Relaxed structures from a DFT study of Cl at the Σ9 (221)[1-10] symmetric tilt grain boundary in fcc Cu

They can include metastable forms and reference structures, such as a clean host or a free molecule. Learned potentials proposed many of the starting structures, and made any amorphous part.

A periodic cell (ClCu159), relaxed in r2SCAN with the first 24 atoms held:
160
Lattice="5.0567 7.5851 0 -5.0567 7.5851 0 0 0 24.3459" pbc="T T T"
Cu 0 0.867 0.545
Cu -2.528 8.452 0.545
Cu 0 8.452 0.545
Cu 2.528 8.452 0.545
Cu -1.264 2.915 1.049
Cu 1.264 2.915 1.049
Cu -1.264 10.5 1.049
Cu 1.264 10.5 1.049
Cu -2.529 5.087 1.557
Cu 0 5.087 1.557
Cu 2.529 5.087 1.557
Cu 0 12.672 1.557
Cu -3.793 8.88 22.789
Cu -1.264 8.88 22.789
Cu 1.264 8.88 22.789
Cu 3.793 8.88 22.789
Cu -2.529 6.708 23.297
Cu 0 6.707 23.297
Cu 2.529 6.708 23.297
Cu 0 14.293 23.297
Cu -1.264 4.66 23.801
Cu 1.264 4.66 23.801
Cu -1.264 12.245 23.801
Cu 1.264 12.245 23.801
Cu -3.79 7.136 2.204
Cu -1.261 7.137 2.206
Cu 1.268 7.138 2.207
Cu 3.796 7.137 2.21
Cu -2.522 9.253 2.85
Cu 0.007 9.253 2.85
Cu 0.007 1.666 2.852
Cu 2.536 9.251 2.852
Cu -1.256 3.799 3.375
Cu 1.271 3.8 3.376
Cu -1.256 11.388 3.374
Cu 1.273 11.384 3.376
Cu -2.521 5.888 3.97
Cu 0.01 5.89 3.971
Cu 2.537 5.891 3.978
Cu 0.01 13.476 3.976
Cu -3.781 7.978 4.601
Cu -1.254 7.976 4.595
Cu 1.275 7.977 4.602
Cu 3.805 7.978 4.608
Cu 0.013 2.518 5.175
Cu -2.514 10.106 5.17
Cu 0.013 10.106 5.17
Cu 2.544 10.104 5.176
Cu -1.249 4.627 5.748
Cu 1.278 4.626 5.754
Cu -1.249 12.214 5.755
Cu 1.279 12.211 5.753
Cu -2.51 6.707 6.369
Cu 0.016 6.708 6.371
Cu 2.546 6.712 6.381
Cu 0.018 14.296 6.38
Cu -1.245 8.81 6.931
Cu -3.777 8.818 6.953
Cu 1.287 8.818 6.954
Cu 3.813 8.816 6.967
Cu 0.016 3.36 7.525
Cu -2.513 10.944 7.52
Cu 0.025 10.945 7.52
Cu 2.555 10.946 7.526
Cu -1.242 5.445 8.159
Cu 1.279 5.458 8.152
Cu -1.241 13.038 8.161
Cu 1.294 13.041 8.151
Cu -2.506 7.531 8.737
Cu 0.023 7.532 8.742
Cu 2.551 7.539 8.768
Cu 0.026 15.123 8.768
Cu -1.236 9.663 9.221
Cu -1.237 2.091 9.293
Cu 1.279 2.096 9.282
Cu 1.301 9.682 9.283
Cu -2.495 4.207 9.926
Cu 0.021 4.209 9.927
Cu 2.535 4.213 9.88
Cu 0.05 11.796 9.884
Cu -3.771 6.231 10.622
Cu 1.298 6.234 10.622
Cu -1.236 6.259 10.607
Cu 3.82 6.264 10.596
Cu -2.544 8.38 11.012
Cu 0.084 8.388 11.018
Cu 0.023 0.842 11.097
Cu 2.574 8.428 11.098
Cu -1.23 2.9 11.63
Cu 1.206 2.913 11.63
Cu 1.385 10.497 11.627
Cl -1.266 10.351 11.858
Cu -2.503 6.733 12.723
Cu 0.006 6.734 12.722
Cu 2.543 6.706 12.716
Cu 0.019 14.292 12.717
Cu -1.248 4.671 13.22
Cu 1.252 4.679 13.249
Cu 1.308 12.261 13.245
Cu -1.246 12.28 13.297
Cu 0.005 2.502 13.763
Cu 2.564 10.088 13.76
Cu -2.575 10.113 13.883
Cu 0.085 10.112 13.871
Cu -3.779 8.019 14.407
Cu -1.248 8.024 14.445
Cu 1.283 8.019 14.405
Cu 3.81 8.021 14.403
Cu 2.537 5.908 15.049
Cu 0.024 13.492 15.049
Cu -2.504 5.919 15.05
Cu 0.004 5.92 15.05
Cu -1.25 3.785 15.58
Cu 1.267 3.794 15.604
Cu -1.249 11.373 15.623
Cu 1.292 11.379 15.601
Cu 0.011 1.683 16.18
Cu -2.516 9.266 16.208
Cu 0.014 9.266 16.204
Cu 2.545 9.267 16.18
Cu -3.783 7.173 16.809
Cu -1.253 7.174 16.831
Cu 1.278 7.174 16.809
Cu 3.805 7.174 16.806
Cu -2.517 5.055 17.387
Cu 0.011 5.055 17.387
Cu 2.538 5.056 17.396
Cu 0.013 12.641 17.396
Cu -1.253 2.942 17.96
Cu 1.272 2.943 17.971
Cu -1.254 10.529 17.985
Cu 1.277 10.528 17.969
Cu 0.008 0.854 18.584
Cu -2.523 8.437 18.593
Cu 0.011 8.437 18.591
Cu 2.538 8.438 18.585
Cu -3.784 6.332 19.174
Cu -1.256 6.328 19.176
Cu 1.272 6.333 19.172
Cu 3.801 6.334 19.169
Cu -2.52 4.202 19.74
Cu 0.006 4.202 19.741
Cu 2.535 4.204 19.745
Cu 0.009 11.788 19.745
Cu -1.26 2.11 20.364
Cu 1.268 2.111 20.371
Cu -1.26 9.693 20.374
Cu 1.269 9.697 20.37
Cu 0.005 0.019 20.969
Cu -2.524 7.604 20.971
Cu 0.005 7.604 20.97
Cu 2.533 7.604 20.97
Cu -1.261 5.467 21.496
Cu 1.268 5.468 21.494
Cu -1.26 13.054 21.493
Cu 1.269 13.052 21.495
Cu 0.001 3.349 22.137
Cu -2.527 10.935 22.139
Cu 0.001 10.935 22.139
Cu 2.53 10.934 22.137

A periodic cell (ClCu159), relaxed in r2SCAN with the first 24 atoms held:
160
Lattice="5.0567 7.5851 0 -5.0567 7.5851 0 0 0 24.3459" pbc="T T T"
Cu 0 0.867 0.545
Cu -2.528 8.452 0.545
Cu 0 8.452 0.545
Cu 2.528 8.452 0.545
Cu -1.264 2.915 1.049
Cu 1.264 2.915 1.049
Cu -1.264 10.5 1.049
Cu 1.264 10.5 1.049
Cu -2.529 5.087 1.557
Cu 0 5.087 1.557
Cu 2.529 5.087 1.557
Cu 0 12.672 1.557
Cu -3.793 8.88 22.789
Cu -1.264 8.88 22.789
Cu 1.264 8.88 22.789
Cu 3.793 8.88 22.789
Cu -2.529 6.708 23.297
Cu 0 6.707 23.297
Cu 2.529 6.708 23.297
Cu 0 14.293 23.297
Cu -1.264 4.66 23.801
Cu 1.264 4.66 23.801
Cu -1.264 12.245 23.801
Cu 1.264 12.245 23.801
Cu -3.79 7.139 2.211
Cu -1.262 7.139 2.211
Cu 1.267 7.137 2.208
Cu 3.795 7.137 2.207
Cu 0.006 1.667 2.853
Cu -2.522 9.255 2.852
Cu 0.008 9.252 2.853
Cu 2.536 9.251 2.852
Cu -1.257 3.8 3.379
Cu 1.271 3.8 3.379
Cu -1.258 11.383 3.379
Cu 1.27 11.383 3.379
Cu -2.523 5.89 3.973
Cu 0.007 5.89 3.975
Cu 2.536 5.891 3.976
Cu 0.006 13.475 3.974
Cu -3.782 7.98 4.608
Cu -1.256 7.98 4.608
Cu 1.275 7.978 4.606
Cu 3.803 7.978 4.606
Cu 0.011 2.517 5.181
Cu -2.518 10.101 5.183
Cu 0.011 10.101 5.18
Cu 2.54 10.103 5.177
Cu -1.254 4.628 5.756
Cu 1.279 4.627 5.755
Cu -1.255 12.211 5.755
Cu 1.276 12.213 5.755
Cu -2.513 6.708 6.371
Cu 0.016 6.713 6.377
Cu 2.544 6.714 6.381
Cu 0.013 14.298 6.377
Cu -3.781 8.81 6.97
Cu -1.247 8.81 6.97
Cu 1.281 8.813 6.966
Cu 3.807 8.813 6.967
Cu 0.006 3.369 7.518
Cu -2.513 10.944 7.533
Cu 2.543 10.943 7.529
Cu 0.024 10.952 7.518
Cu -1.247 5.455 8.164
Cu 1.283 5.459 8.154
Cu -1.247 13.044 8.154
Cu 1.282 13.04 8.163
Cu -2.509 7.521 8.751
Cu 0.016 7.532 8.778
Cu 2.549 7.535 8.773
Cu 0.022 15.116 8.78
Cu -1.249 2.09 9.293
Cu 1.26 2.11 9.262
Cu -1.219 9.695 9.262
Cu 1.289 9.674 9.292
Cu -2.507 4.193 9.917
Cu 0.031 4.19 9.905
Cu 2.55 4.224 9.918
Cu 0.013 11.774 9.903
Cu -3.806 6.168 10.617
Cu -1.205 6.17 10.614
Cu 1.292 6.259 10.61
Cu 3.813 6.258 10.611
Cu -0.047 0.856 11.101
Cu 0.097 8.439 11.102
Cu 2.554 8.446 11.112
Cl -2.506 8.544 11.396
Cu -1.25 2.92 11.626
Cu 1.24 2.995 11.634
Cu 1.298 10.503 11.625
Cu -1.192 10.583 11.633
Cu -2.509 6.675 12.723
Cu 0.042 6.702 12.73
Cu 2.547 6.719 12.723
Cu -0.003 14.29 12.729
Cu -1.241 4.669 13.225
Cu 1.278 12.254 13.222
Cu 1.294 4.672 13.267
Cu -1.254 12.258 13.267
Cu 2.548 10.092 13.743
Cu 0.014 2.514 13.758
Cu -2.508 10.142 13.826
Cu 0.027 10.1 13.759
Cu -3.783 8.029 14.433
Cu -1.239 8.028 14.432
Cu 1.279 8.036 14.396
Cu 3.813 8.035 14.396
Cu -2.512 5.919 15.041
Cu 0.013 5.916 15.05
Cu 0.021 13.502 15.049
Cu 2.545 5.929 15.056
Cu -1.254 3.784 15.576
Cu 1.271 3.791 15.599
Cu -1.238 11.376 15.599
Cu 1.286 11.37 15.575
Cu 0.012 1.69 16.181
Cu -2.514 9.276 16.191
Cu 0.017 9.275 16.181
Cu 2.544 9.27 16.169
Cu -3.779 7.177 16.818
Cu -1.253 7.177 16.817
Cu 1.275 7.184 16.808
Cu 3.807 7.184 16.809
Cu -2.517 5.055 17.375
Cu 0.008 5.056 17.382
Cu 2.54 5.057 17.387
Cu 0.016 12.642 17.381
Cu -1.255 2.943 17.957
Cu 1.273 2.946 17.967
Cu -1.251 10.531 17.968
Cu 1.276 10.528 17.957
Cu 0.01 0.856 18.586
Cu -2.519 8.442 18.587
Cu 0.009 8.441 18.586
Cu 2.538 8.442 18.583
Cu -3.784 6.332 19.171
Cu -1.256 6.332 19.171
Cu 1.274 6.333 19.166
Cu 3.802 6.333 19.166
Cu -2.521 4.204 19.731
Cu 0.006 4.205 19.736
Cu 2.536 4.203 19.741
Cu 0.009 11.79 19.735
Cu -1.259 2.112 20.364
Cu 1.27 2.113 20.367
Cu -1.258 9.697 20.368
Cu 1.27 9.698 20.364
Cu 0.005 0.02 20.968
Cu -2.524 7.606 20.968
Cu 0.006 7.605 20.969
Cu 2.534 7.605 20.967
Cu -1.261 5.468 21.493
Cu 1.268 5.468 21.492
Cu -1.259 13.053 21.491
Cu 1.268 13.053 21.494
Cu 0.002 3.35 22.135
Cu -2.526 10.934 22.138
Cu 0.003 10.934 22.135
Cu 2.53 10.935 22.134

A periodic cell (ClCu159), relaxed in r2SCAN with the first 24 atoms held:
160
Lattice="5.0567 7.5851 0 -5.0567 7.5851 0 0 0 24.3459" pbc="T T T"
Cu 0 0.867 0.545
Cu -2.528 8.452 0.545
Cu 0 8.452 0.545
Cu 2.528 8.452 0.545
Cu -1.264 2.915 1.049
Cu 1.264 2.915 1.049
Cu -1.264 10.5 1.049
Cu 1.264 10.5 1.049
Cu -2.529 5.087 1.557
Cu 0 5.087 1.557
Cu 2.529 5.087 1.557
Cu 0 12.672 1.557
Cu -3.793 8.88 22.789
Cu -1.264 8.88 22.789
Cu 1.264 8.88 22.789
Cu 3.793 8.88 22.789
Cu -2.529 6.708 23.297
Cu 0 6.707 23.297
Cu 2.529 6.708 23.297
Cu 0 14.293 23.297
Cu -1.264 4.66 23.801
Cu 1.264 4.66 23.801
Cu -1.264 12.245 23.801
Cu 1.264 12.245 23.801
Cu -3.79 7.138 2.21
Cu -1.261 7.139 2.21
Cu 1.267 7.139 2.209
Cu 3.796 7.139 2.208
Cu -2.524 9.255 2.846
Cu 0.006 1.67 2.851
Cu 0.005 9.255 2.851
Cu 2.534 9.257 2.853
Cu -1.258 3.805 3.377
Cu 1.271 3.806 3.376
Cu -1.258 11.39 3.376
Cu 1.271 11.39 3.378
Cu -2.521 5.895 3.978
Cu 0.007 5.895 3.98
Cu 2.536 5.896 3.977
Cu 0.008 13.48 3.98
Cu -3.779 7.988 4.606
Cu -1.258 7.988 4.607
Cu 1.275 7.988 4.603
Cu 3.803 7.988 4.603
Cu 0.012 2.531 5.175
Cu -2.516 10.11 5.163
Cu 0.013 10.116 5.175
Cu 2.542 10.116 5.179
Cu -1.253 4.632 5.764
Cu 1.277 4.633 5.757
Cu -1.25 12.217 5.758
Cu 1.28 12.217 5.764
Cu -2.514 6.717 6.391
Cu 0.003 6.734 6.367
Cu 2.544 6.731 6.373
Cu 0.027 14.318 6.368
Cu -3.774 8.833 6.961
Cu -1.251 8.834 6.961
Cu 1.277 8.842 6.956
Cu 3.813 8.842 6.956
Cu 0.028 3.369 7.545
Cu -2.511 10.941 7.518
Cu 0.008 10.954 7.544
Cu 2.547 10.953 7.543
Cu 1.272 5.478 8.114
Cu -1.231 13.063 8.114
Cu -1.244 5.46 8.174
Cu 1.283 13.043 8.174
Cu 0.02 7.548 8.748
Cu 2.55 7.586 8.742
Cu 0.022 15.133 8.748
Cu -2.509 7.548 8.768
Cu -1.238 2.105 9.309
Cu 1.276 2.064 9.293
Cu -1.233 9.648 9.292
Cu 1.282 9.69 9.308
Cu -0.019 4.207 9.928
Cu 0.069 11.79 9.931
Cu -2.504 4.213 9.959
Cl 2.557 4.45 10.467
Cu -3.758 6.263 10.617
Cu -1.249 6.266 10.616
Cu 1.233 6.402 10.581
Cu 3.874 6.405 10.582
Cu 0.037 0.852 11.118
Cu -2.501 8.424 11.099
Cu 0.021 8.438 11.117
Cu 2.557 8.465 11.13
Cu -1.239 2.909 11.642
Cu 1.297 10.492 11.643
Cu 1.238 2.829 11.698
Cu -1.184 10.412 11.699
Cu -2.51 6.703 12.725
Cu 0.025 6.69 12.731
Cu 2.547 6.721 12.745
Cu 0.015 14.274 12.732
Cu -1.244 4.654 13.235
Cu 1.286 12.239 13.237
Cu 1.272 4.638 13.32
Cu -1.23 12.223 13.319
Cu 2.552 10.067 13.748
Cu 0.01 2.486 13.777
Cu -2.506 10.075 13.785
Cu 0.036 10.07 13.778
Cu -3.772 8.012 14.406
Cu -1.246 8.012 14.406
Cu 1.28 8.013 14.413
Cu 3.817 8.013 14.412
Cu -2.51 5.899 15.044
Cu 0.01 5.905 15.06
Cu 2.547 5.904 15.061
Cu 0.027 13.49 15.061
Cu -1.25 3.766 15.581
Cu 1.28 3.759 15.613
Cu -1.246 11.344 15.613
Cu 1.285 11.352 15.581
Cu 0.017 1.669 16.185
Cu -2.512 9.249 16.191
Cu 0.016 9.253 16.186
Cu 2.545 9.256 16.177
Cu -3.777 7.165 16.813
Cu -1.253 7.164 16.813
Cu 1.279 7.166 16.814
Cu 3.806 7.166 16.815
Cu -2.515 5.04 17.382
Cu 0.012 5.041 17.386
Cu 2.541 5.041 17.391
Cu 0.014 12.626 17.387
Cu -1.253 2.931 17.961
Cu 1.276 2.929 17.975
Cu -1.252 10.514 17.975
Cu 1.278 10.516 17.962
Cu 0.01 0.844 18.587
Cu -2.518 8.428 18.59
Cu 0.01 8.429 18.587
Cu 2.538 8.431 18.586
Cu -3.783 6.322 19.169
Cu -1.254 6.322 19.169
Cu 1.275 6.324 19.169
Cu 3.802 6.323 19.17
Cu -2.519 4.194 19.738
Cu 0.008 4.196 19.738
Cu 2.537 4.196 19.742
Cu 0.01 11.781 19.738
Cu -1.258 2.105 20.365
Cu 1.269 2.104 20.371
Cu -1.258 9.689 20.371
Cu 1.27 9.69 20.366
Cu 0.005 0.014 20.969
Cu -2.523 7.598 20.969
Cu 0.006 7.599 20.969
Cu 2.534 7.6 20.968
Cu -1.261 5.464 21.493
Cu 1.268 5.465 21.493
Cu -1.26 13.049 21.494
Cu 1.268 13.049 21.493
Cu 0.001 3.348 22.136
Cu -2.527 10.932 22.138
Cu 0.003 10.933 22.136
Cu 2.53 10.931 22.137

A periodic cell (ClCu159), relaxed in r2SCAN with the first 24 atoms held:
160
Lattice="5.0567 7.5851 0 -5.0567 7.5851 0 0 0 24.3459" pbc="T T T"
Cu 0 0.867 0.545
Cu -2.528 8.452 0.545
Cu 0 8.452 0.545
Cu 2.528 8.452 0.545
Cu -1.264 2.915 1.049
Cu 1.264 2.915 1.049
Cu -1.264 10.5 1.049
Cu 1.264 10.5 1.049
Cu -2.529 5.087 1.557
Cu 0 5.087 1.557
Cu 2.529 5.087 1.557
Cu 0 12.672 1.557
Cu -3.793 8.88 22.789
Cu -1.264 8.88 22.789
Cu 1.264 8.88 22.789
Cu 3.793 8.88 22.789
Cu -2.529 6.708 23.297
Cu 0 6.707 23.297
Cu 2.529 6.708 23.297
Cu 0 14.293 23.297
Cu -1.264 4.66 23.801
Cu 1.264 4.66 23.801
Cu -1.264 12.245 23.801
Cu 1.264 12.245 23.801
Cu -3.789 7.138 2.205
Cu -1.261 7.137 2.205
Cu 1.266 7.138 2.206
Cu 3.795 7.14 2.207
Cu -2.523 9.252 2.848
Cu 0.006 9.253 2.848
Cu 0.007 1.669 2.853
Cu 2.534 9.254 2.853
Cu -1.259 3.798 3.38
Cu 1.268 3.801 3.375
Cu -1.26 11.387 3.366
Cu 1.27 11.386 3.374
Cu -2.521 5.891 3.973
Cu 0.005 5.891 3.973
Cu 2.534 5.895 3.971
Cu 0.006 13.479 3.971
Cu -3.782 7.98 4.601
Cu -1.256 7.979 4.599
Cu 1.271 7.981 4.602
Cu 3.801 7.985 4.605
Cu 0.011 2.522 5.181
Cu -2.516 10.105 5.166
Cu 0.006 10.105 5.167
Cu 2.538 10.108 5.181
Cu -1.254 12.211 5.729
Cu -1.253 4.629 5.76
Cu 1.273 4.628 5.751
Cu 1.277 12.213 5.752
Cu -2.513 6.713 6.376
Cu 0.012 6.713 6.375
Cu 2.536 6.723 6.369
Cu 0.017 14.307 6.37
Cu -3.772 8.827 6.949
Cu 1.27 8.829 6.95
Cu -1.252 8.81 6.958
Cu 3.806 8.827 6.962
Cu 0.013 3.366 7.539
Cu -2.51 10.938 7.508
Cu 0.007 10.937 7.509
Cu 2.542 10.951 7.539
Cu -1.248 13.045 8.096
Cu -1.248 5.454 8.162
Cu 1.285 5.465 8.154
Cu 1.274 13.052 8.154
Cu -5.039 7.562 8.748
Cu 2.543 7.563 8.746
Cu -2.512 7.54 8.76
Cu 0.017 7.54 8.76
Cu -1.247 2.088 9.304
Cu 1.274 2.079 9.295
Cu -1.248 9.651 9.298
Cu 1.288 9.664 9.295
Cu 2.506 4.127 9.837
Cu 0.06 11.715 9.838
Cu -2.505 4.22 9.936
Cu 0.015 4.221 9.937
Cu -3.726 6.306 10.581
Cu -1.243 6.273 10.614
Cu 1.24 6.306 10.583
Cu 0.036 0.905 11.113
Cu -2.518 8.441 11.115
Cu 0.033 8.441 11.114
Cu 2.538 8.491 11.111
Cl -1.257 13.271 11.132
Cu -1.243 2.924 11.626
Cu 1.294 2.937 11.636
Cu 1.275 10.52 11.636
Cu -1.243 10.435 11.656
Cu -2.498 6.711 12.731
Cu 0.001 6.711 12.732
Cu 2.462 6.801 12.796
Cu 0.099 14.382 12.794
Cu -1.246 4.653 13.237
Cu 1.258 4.657 13.28
Cu 1.305 12.242 13.279
Cu -1.245 12.221 13.361
Cu 0.017 2.473 13.732
Cu 2.55 10.058 13.734
Cu -2.516 10.086 13.762
Cu 0.023 10.086 13.763
Cu -3.756 8.037 14.442
Cu -1.249 8.032 14.415
Cu 1.261 8.038 14.443
Cu 3.81 8.027 14.44
Cu -2.506 5.91 15.056
Cu 0.007 5.91 15.057
Cu 2.532 5.913 15.079
Cu 0.024 13.498 15.079
Cu -1.251 3.763 15.567
Cu 1.274 3.765 15.59
Cu -1.251 11.353 15.619
Cu 1.281 11.35 15.59
Cu 0.015 1.684 16.194
Cu -2.514 9.265 16.197
Cu 0.011 9.266 16.197
Cu 2.54 9.269 16.194
Cu -3.776 7.174 16.828
Cu -1.253 7.174 16.817
Cu 1.271 7.175 16.828
Cu 3.803 7.175 16.827
Cu -2.517 5.043 17.381
Cu 0.009 5.042 17.38
Cu 2.536 5.046 17.396
Cu 0.012 12.631 17.397
Cu -1.254 2.939 17.966
Cu 1.275 2.939 17.974
Cu -1.255 10.521 17.978
Cu 1.272 10.524 17.974
Cu 0.01 0.852 18.593
Cu -2.518 8.436 18.597
Cu 0.006 8.436 18.596
Cu 2.536 8.438 18.593
Cu -3.784 6.326 19.175
Cu -1.257 6.325 19.166
Cu 1.271 6.325 19.174
Cu 3.8 6.328 19.175
Cu -2.522 4.199 19.74
Cu 0.007 4.199 19.74
Cu 2.536 4.201 19.746
Cu 0.005 11.786 19.746
Cu -1.259 2.11 20.37
Cu 1.269 2.109 20.372
Cu -1.26 9.695 20.377
Cu 1.269 9.695 20.371
Cu 0.005 0.017 20.971
Cu -2.524 7.601 20.971
Cu 0.003 7.6 20.97
Cu 2.533 7.602 20.971
Cu -1.261 5.466 21.492
Cu 1.268 5.466 21.495
Cu -1.26 13.054 21.497
Cu 1.268 13.05 21.496
Cu 0.001 3.348 22.139
Cu -2.528 10.934 22.141
Cu 0.002 10.934 22.141
Cu 2.53 10.933 22.139

A periodic cell (ClCu160), relaxed in r2SCAN with the first 24 atoms held:
161
Lattice="5.0567 7.5851 0 -5.0567 7.5851 0 0 0 24.3459" pbc="T T T"
Cu 0 0.867 0.545
Cu -2.528 8.452 0.545
Cu 0 8.452 0.545
Cu 2.528 8.452 0.545
Cu -1.264 2.915 1.049
Cu 1.264 2.915 1.049
Cu -1.264 10.5 1.049
Cu 1.264 10.5 1.049
Cu -2.529 5.087 1.557
Cu 0 5.087 1.557
Cu 2.529 5.087 1.557
Cu 0 12.672 1.557
Cu -3.793 8.88 22.789
Cu -1.264 8.88 22.789
Cu 1.264 8.88 22.789
Cu 3.793 8.88 22.789
Cu -2.529 6.708 23.297
Cu 0 6.707 23.297
Cu 2.529 6.708 23.297
Cu 0 14.293 23.297
Cu -1.264 4.66 23.801
Cu 1.264 4.66 23.801
Cu -1.264 12.245 23.801
Cu 1.264 12.245 23.801
Cu -3.789 7.126 2.183
Cu -1.261 7.129 2.191
Cu 1.267 7.13 2.197
Cu 3.795 7.127 2.187
Cu 0.006 1.655 2.831
Cu -2.523 9.239 2.831
Cu 0.007 9.237 2.843
Cu 2.535 9.236 2.843
Cu -1.26 3.782 3.361
Cu 1.271 3.786 3.357
Cu -1.256 11.367 3.361
Cu 1.271 11.362 3.365
Cu -2.522 5.864 3.945
Cu 0.01 13.449 3.943
Cu 0.006 5.873 3.959
Cu 2.538 5.873 3.957
Cu -3.783 7.947 4.557
Cu -1.258 7.951 4.573
Cu 1.274 7.954 4.593
Cu 3.805 7.951 4.57
Cu 0.01 2.491 5.133
Cu -2.515 10.077 5.133
Cu 0.014 10.072 5.161
Cu 2.539 10.07 5.16
Cu -1.252 4.59 5.725
Cu 1.277 4.6 5.718
Cu -1.251 12.176 5.723
Cu 1.278 12.169 5.729
Cu -2.518 6.655 6.317
Cu 2.549 6.679 6.349
Cu 0.018 14.24 6.314
Cu 0.008 6.68 6.351
Cu -3.776 8.773 6.866
Cu -1.242 8.778 6.911
Cu 3.804 8.776 6.91
Cu 1.281 8.772 6.958
Cu 0.02 3.306 7.464
Cu -2.514 10.892 7.463
Cu 0.025 10.904 7.503
Cu 2.54 10.902 7.504
Cu -1.26 5.4 8.12
Cu 1.282 5.426 8.104
Cu -1.229 12.986 8.116
Cu 1.284 12.955 8.15
Cu -2.516 7.453 8.621
Cu 0.027 15.038 8.618
Cu 0 7.486 8.745
Cu 2.568 7.485 8.743
Cu 1.289 1.974 9.178
Cu -1.271 2.055 9.229
Cu -1.211 9.642 9.227
Cu 1.288 9.638 9.277
Cu -0.031 4.141 9.763
Cu 2.611 4.146 9.758
Cu -2.505 4.132 9.954
Cu 0.028 11.718 9.953
Cu 1.29 6.278 10.542
Cu -1.215 6.134 10.626
Cu 3.797 6.136 10.625
Cu -3.766 6.182 10.6
Cu -0.102 0.683 10.809
Cu -2.362 8.266 10.812
Cu 0.059 8.388 11.064
Cu 2.533 8.386 11.062
Cl 1.3 3.597 11.558
Cu -1.244 2.769 11.681
Cu -1.228 10.358 11.677
Cu 1.294 10.441 11.657
Cu -3.765 8.973 12.493
Cu 0.018 6.728 12.735
Cu 2.537 6.728 12.735
Cu -2.511 6.808 12.717
Cu 0.012 14.398 12.717
Cu -1.307 4.702 13.234
Cu -1.191 12.29 13.239
Cu 1.278 12.307 13.176
Cu 1.277 4.721 13.488
Cu 0.038 10.146 13.79
Cu 2.529 10.145 13.791
Cu -0.071 2.61 14.008
Cu -2.421 10.202 14.012
Cu -1.252 8.073 14.427
Cu 1.278 8.061 14.409
Cu 3.808 8.072 14.428
Cu -3.778 8.039 14.606
Cu -2.529 5.946 15.056
Cu -0.016 5.967 15.088
Cu 2.571 5.966 15.089
Cu 0.028 13.533 15.057
Cu 1.278 11.414 15.589
Cu 1.276 3.837 15.735
Cu -1.278 3.859 15.658
Cu -1.222 11.448 15.662
Cu 0.011 9.308 16.194
Cu 2.54 9.308 16.195
Cu 0.005 1.721 16.296
Cu -2.51 9.307 16.296
Cu -1.265 7.211 16.829
Cu 1.274 7.215 16.829
Cu 3.813 7.211 16.83
Cu -3.783 7.19 16.888
Cu -2.525 5.088 17.416
Cu 0.001 5.105 17.44
Cu 2.547 5.105 17.442
Cu 0.019 12.675 17.419
Cu -1.262 2.977 18.006
Cu 1.273 2.98 18.047
Cu -1.248 10.563 18.007
Cu 1.273 10.555 17.974
Cu 0.005 0.875 18.637
Cu -2.521 8.46 18.636
Cu 0.007 8.465 18.598
Cu 2.537 8.466 18.597
Cu -3.785 6.347 19.211
Cu -1.262 6.36 19.194
Cu 1.272 6.362 19.195
Cu 3.805 6.36 19.195
Cu -2.525 4.22 19.76
Cu 0.002 4.229 19.774
Cu 2.54 4.228 19.776
Cu 0.01 11.805 19.76
Cu -1.262 2.129 20.388
Cu 1.268 2.128 20.403
Cu -1.258 9.714 20.388
Cu 1.268 9.71 20.375
Cu 0.004 0.031 20.991
Cu -2.524 7.616 20.99
Cu 0.004 7.619 20.979
Cu 2.533 7.619 20.979
Cu -1.263 5.478 21.506
Cu 1.268 5.481 21.507
Cu -1.258 13.064 21.506
Cu 1.267 13.058 21.511
Cu 0.002 10.937 22.15
Cu -0.001 3.355 22.155
Cu -2.526 10.94 22.156
Cu 2.528 10.937 22.15
